Relaxed surfaces of CdSe2 (Pa-3)

Miller indices refer to the conventional cell with roughly a = 6.7 Å. A slab's termination, or an adsorbate's site, needn't be the most stable one. Unless it was free, the lattice is the bulk crystal's, which may come from another functional.

A (100) slab (8 Cd and 16 Se atoms), relaxed in r2SCAN:
24
Lattice="6.6792 0 0 0 6.6792 0 0 0 25.768" pbc="T T F"
Se 2.683 2.556 7.06
Se 0.657 5.895 7.06
Cd 0.239 3.316 8.066
Cd 3.1 6.656 8.066
Se 5.961 0.65 8.382
Se 4.058 3.989 8.382
Se 2.611 0.738 10.614
Se 0.728 4.078 10.614
Cd 6.552 0.07 11.07
Cd 3.467 3.41 11.07
Se 6.02 2.689 11.943
Se 3.998 6.029 11.943
Se 2.681 2.689 13.825
Se 0.659 6.029 13.825
Cd 3.212 0.07 14.698
Cd 0.128 3.41 14.698
Se 5.951 0.738 15.154
Se 4.068 4.078 15.154
Se 2.622 0.65 17.386
Se 0.718 3.989 17.386
Cd 3.579 3.316 17.702
Cd 6.44 6.656 17.702
Se 6.022 2.556 18.708
Se 3.996 5.895 18.708

A (210) slab (16 Cd and 32 Se atoms), relaxed in r2SCAN:
48
Lattice="6.6792 0 0 0 14.9352 0 0 0 26.3282" pbc="T T F"
Se 1.04 4.44 7.562
Se 3.596 12.912 7.798
Se 3.789 1.944 8.112
Se 5.956 9.336 8.247
Cd 6.068 13.154 8.157
Cd 6.213 2.763 8.761
Se 3.007 4.118 8.768
Cd 3.54 10.43 8.919
Se 0.711 11.074 9.003
Se 0.65 0.29 9.24
Se 2.598 7.788 9.235
Cd 3.396 14.699 9.866
Cd 0.01 7.672 10.26
Se 3.988 7.118 11.041
Se 5.943 14.622 11.098
Se 5.824 3.581 11.369
Se 4.048 11 11.526
Cd 3.137 4.47 11.726
Cd 0.032 11.916 11.69
Se 0.541 5.428 11.894
Se 2.656 12.869 11.948
Se 2.617 1.751 12.077
Se 0.654 9.267 12.399
Cd 0.029 1.627 13.162
Cd 3.368 8.828 13.166
Se 3.994 1.187 13.929
Se 5.957 8.704 14.251
Se 3.88 5.027 14.434
Se 5.996 12.521 14.38
Cd 6.477 5.985 14.602
Cd 3.372 13.474 14.638
Se 0.708 14.39 14.802
Se 2.484 6.873 14.959
Se 2.604 10.768 15.23
Se 0.648 3.336 15.287
Cd 3.349 2.782 16.068
Cd 0.056 10.691 16.462
Se 5.937 2.667 17.093
Se 3.989 10.165 17.088
Se 4.051 14.316 17.325
Cd 0.2 0.025 17.409
Se 6.347 6.336 17.56
Cd 2.873 7.691 17.567
Se 2.616 1.118 18.081
Se 0.45 8.511 18.217
Cd 2.728 12.236 18.171
Se 0.256 12.478 18.53
Se 4.379 6.014 18.766

A (511) slab (32 Cd and 64 Se atoms), relaxed in r2SCAN with the first 36 atoms held:
96
Lattice="9.4459 0 0 4.7229 24.5411 0 0 0 24.6954" pbc="T T F"
Se 9.446 8.017 11.046
Se 2.361 0.663 11.078
Se 3.755 7.085 11.31
Cd 2.361 9.544 11.326
Cd 7.084 9.544 11.326
Se 10.414 12.002 11.342
Se 8.053 19.356 11.31
Cd 4.723 21.814 11.326
Cd 9.446 21.814 11.326
Se 10.839 24.273 11.342
Se 4.723 11.071 11.605
Se 11.807 18.424 11.573
Se 4.723 3.472 12.332
Se 11.807 20.66 12.364
Se 8.478 2.54 12.595
Cd 2.361 4.999 12.611
Cd 7.084 4.999 12.611
Se 5.691 7.458 12.627
Se 3.33 14.811 12.595
Cd 4.723 17.27 12.611
Cd 9.446 17.27 12.611
Se 6.116 19.728 12.627
Se 9.446 6.526 12.891
Se 7.084 13.879 12.859
Se 7.084 16.115 13.649
Se 4.723 23.468 13.617
Cd 2.361 0.454 13.897
Cd 7.084 0.454 13.897
Se 0.968 2.913 13.913
Se 8.053 10.266 13.881
Cd 4.723 12.725 13.897
Cd 9.446 12.725 13.897
Se 10.839 15.184 13.913
Se 8.478 22.537 13.881
Se 2.361 9.335 14.144
Se 4.723 1.982 14.176
Se 4.254 21.634 6.949
Se 5.243 23.747 7.129
Se 4.958 0.248 7.303
Se 8.132 8.631 7.309
Se 11.527 12.58 7.256
Se 8.442 20.568 7.294
Se 2.481 7.05 7.601
Cd 7.73 23.148 7.695
Cd 9.701 10.758 7.842
Cd 4.214 11.022 7.918
Cd 11.447 23.033 7.885
Se 9.311 17.028 8.244
Se 2.384 9.215 8.541
Se 3.766 16.145 8.465
Se 3.32 3.669 8.597
Se 6.136 8.976 8.58
Se 7.225 2.948 8.809
Cd 9.512 6.507 8.78
Cd 7.119 18.726 8.836
Se 10.296 20.752 8.771
Cd 11.672 18.329 8.859
Se 4.609 20.204 8.869
Cd 4.642 6.026 8.99
Se 7.172 5.186 9.629
Cd 11.719 13.954 9.599
Cd 4.846 1.641 9.683
Se 4.861 12.724 9.887
Se 5.618 16.605 9.892
Se 1.468 4.216 9.988
Se 12.82 23.928 10.042
Cd 9.404 1.904 10.122
Se 8.431 11.695 10.062
Cd 7.162 14.272 10.2
Se 9.5 15.623 10.154
Se 7.116 22.931 10.394
Cd 4.823 8.504 14.974
Se 2.297 11.585 14.95
Cd 9.05 8.022 15.097
Se 9.579 18.902 15.073
Cd 7.063 20.396 15.077
Cd 11.912 20.764 15.071
Se 3.041 6.032 15.205
Se 3.886 18.348 15.189
Se 6.215 10.813 15.309
Se 10.357 22.999 15.309
Se 6.761 4.874 15.601
Se 4.84 22.119 15.572
Cd 4.106 3.765 16.066
Cd 12.248 16.013 16.061
Cd 9.335 3.877 16.247
Se 6.764 7.137 16.377
Cd 6.429 15.901 16.369
Se 4.534 14.189 16.505
Se 8.534 1.291 16.614
Se 10.56 6.313 16.574
Se 5.771 18.531 16.624
Se 1.377 0.637 16.777
Se 8.944 15.377 16.895
Se 9.968 17.471 17.001
Se 2.243 2.692 17.635

A (201) slab (16 Cd and 32 Se atoms), relaxed in r2SCAN with the first 20 atoms held:
48
Lattice="6.6792 0 0 0 14.9352 0 0 0 26.6715" pbc="T T F"
Cd 3.34 0 11.095
Cd 0 7.468 11.095
Se 5.995 14.017 11.402
Se 0.685 10.149 11.671
Se 4.024 7.774 12.014
Se 2.655 3.905 12.283
Cd 0 2.987 12.589
Cd 3.34 10.455 12.589
Se 4.024 2.069 12.895
Se 2.655 13.136 13.164
Se 5.995 10.761 13.507
Se 0.685 6.893 13.776
Cd 3.34 5.974 14.083
Cd 0 13.442 14.083
Se 5.995 5.056 14.389
Se 0.685 1.187 14.658
Se 4.024 13.748 15.001
Se 2.655 9.88 15.27
Cd 3.34 1.494 15.576
Cd 0 8.961 15.576
Se 2.463 0.939 7.255
Se 0.824 9.963 7.852
Cd 0.252 1.828 8.411
Se 5.983 8.207 8.413
Se 0.694 4.45 8.568
Cd 3.369 9.202 8.7
Se 4.043 1.787 8.836
Se 2.801 13.11 9.074
Cd 3.251 4.258 9.669
Cd 0.385 11.967 9.696
Se 4.165 11.355 10.026
Se 2.685 7.04 10.186
Se 5.984 4.804 10.468
Se 0.69 0.949 10.931
Se 4.03 8.012 15.74
Se 2.644 4.157 16.204
Se 6.025 1.921 16.486
Se 0.826 12.541 16.645
Cd 6.591 4.703 17.003
Cd 3.725 11.929 16.976
Se 6.141 10.786 17.598
Se 0.703 7.174 17.835
Cd 0.03 14.694 17.972
Se 4.034 4.512 18.104
Se 2.644 0.755 18.259
Cd 3.591 7.133 18.261
Se 4.164 13.933 18.82
Se 5.802 8.022 19.416
